Relaxed structures from a DFT study of O3 adsorbed on θ-TaN(0001), with a full layer of NH in the places of the next N

They can include metastable forms and reference structures, such as a clean host or a free molecule. Learned potentials proposed many of the starting structures, and made any amorphous part.

A slab (H12N48O3Ta48), relaxed in vdW-DF2 with the first 36 atoms held:
111
Lattice="10.427 0 0 -5.2135 9.03 0 0 0 28.7644" pbc="T T F"
Ta 0 0 5.137
Ta 5.214 0 5.137
Ta 2.606 1.505 5.137
Ta 7.82 1.505 5.137
Ta 0 3.01 5.137
Ta 5.214 3.01 5.137
Ta -2.606 4.515 5.137
Ta 2.606 4.515 5.137
Ta 0 6.02 5.137
Ta 5.213 6.02 5.137
Ta -2.606 7.525 5.137
Ta 2.606 7.525 5.137
N 3.475 0 6.616
N 8.689 0 6.616
N 0.869 1.505 6.616
N 6.083 1.505 6.616
N -1.738 3.01 6.616
N 3.475 3.01 6.616
N 0.869 4.515 6.616
N 6.083 4.515 6.616
N -1.738 6.02 6.616
N 3.475 6.02 6.616
N -4.345 7.525 6.616
N 0.869 7.525 6.616
Ta 0 0 8.095
Ta 5.214 0 8.095
Ta 2.606 1.505 8.095
Ta 7.82 1.505 8.095
Ta 0 3.01 8.095
Ta 5.214 3.01 8.095
Ta -2.606 4.515 8.095
Ta 2.606 4.515 8.095
Ta 0 6.02 8.095
Ta 5.213 6.02 8.095
Ta -2.606 7.525 8.095
Ta 2.606 7.525 8.095
N 3.479 0.002 9.556
N 8.692 -0.001 9.564
N 0.865 1.5 9.563
N 6.085 1.51 9.559
N -1.741 3.017 9.583
N 3.474 3.012 9.564
N 0.866 4.51 9.559
N 6.09 4.516 9.583
N -1.741 6.014 9.57
N 3.473 6.014 9.563
N 0.869 7.529 9.556
N 6.08 7.52 9.559
Ta 0.001 6.035 11.041
Ta -2.594 7.533 11.041
Ta 5.221 0.012 11.05
Ta 2.607 1.503 11.052
Ta 7.832 1.504 11.062
Ta -0.008 2.995 11.064
Ta 5.207 3.02 11.062
Ta 2.591 4.511 11.056
Ta 5.205 6.005 11.064
Ta 2.606 7.524 11.052
Ta 5.218 9.014 11.056
Ta -2.604 4.519 11.189
N -1.68 6.119 12.379
N 0.868 1.487 12.505
N 6.093 1.523 12.518
N -1.687 2.923 12.49
N 3.471 3.005 12.498
N 0.829 4.508 12.523
N 5.982 4.515 12.49
N 3.462 6.009 12.505
N 0.857 7.529 12.487
N 6.097 7.486 12.523
N -1.727 9.022 12.487
N 3.475 9.023 12.498
Ta 5.217 0.004 13.979
Ta 2.614 1.498 13.976
Ta 7.876 1.484 14.001
Ta -0.018 2.941 14.013
Ta 5.169 3.047 14.001
Ta 2.571 4.486 13.989
Ta -0.105 6.017 14.004
Ta 5.164 5.969 14.013
Ta -2.556 7.432 14.004
Ta 2.598 7.527 13.976
Ta 5.207 8.984 13.989
N -1.805 5.903 15.083
N 0.894 1.443 15.226
N 6.134 1.593 15.205
N 3.446 2.989 15.232
N 0.796 4.492 15.22
N 3.41 6.01 15.226
N 6.101 7.45 15.22
N 0.866 7.495 15.203
N -1.76 9.012 15.203
N 3.474 8.993 15.232
N -1.609 2.854 15.491
N 5.885 4.548 15.491
H 0.917 1.479 16.243
H 6.181 1.674 16.222
H 3.474 2.934 16.247
H 0.752 4.542 16.237
H 3.43 6.047 16.243
H -4.262 7.437 16.237
H 0.855 7.415 16.219
H -1.825 8.964 16.219
H 3.409 8.99 16.247
H 9.062 2.218 16.253
H 5.213 4.441 16.254
Ta 7.715 4.33 16.485
H -1.29 6.796 16.67
O 7.079 3.229 17.74
O -1.275 6.821 17.655
O -2.017 5.533 17.936
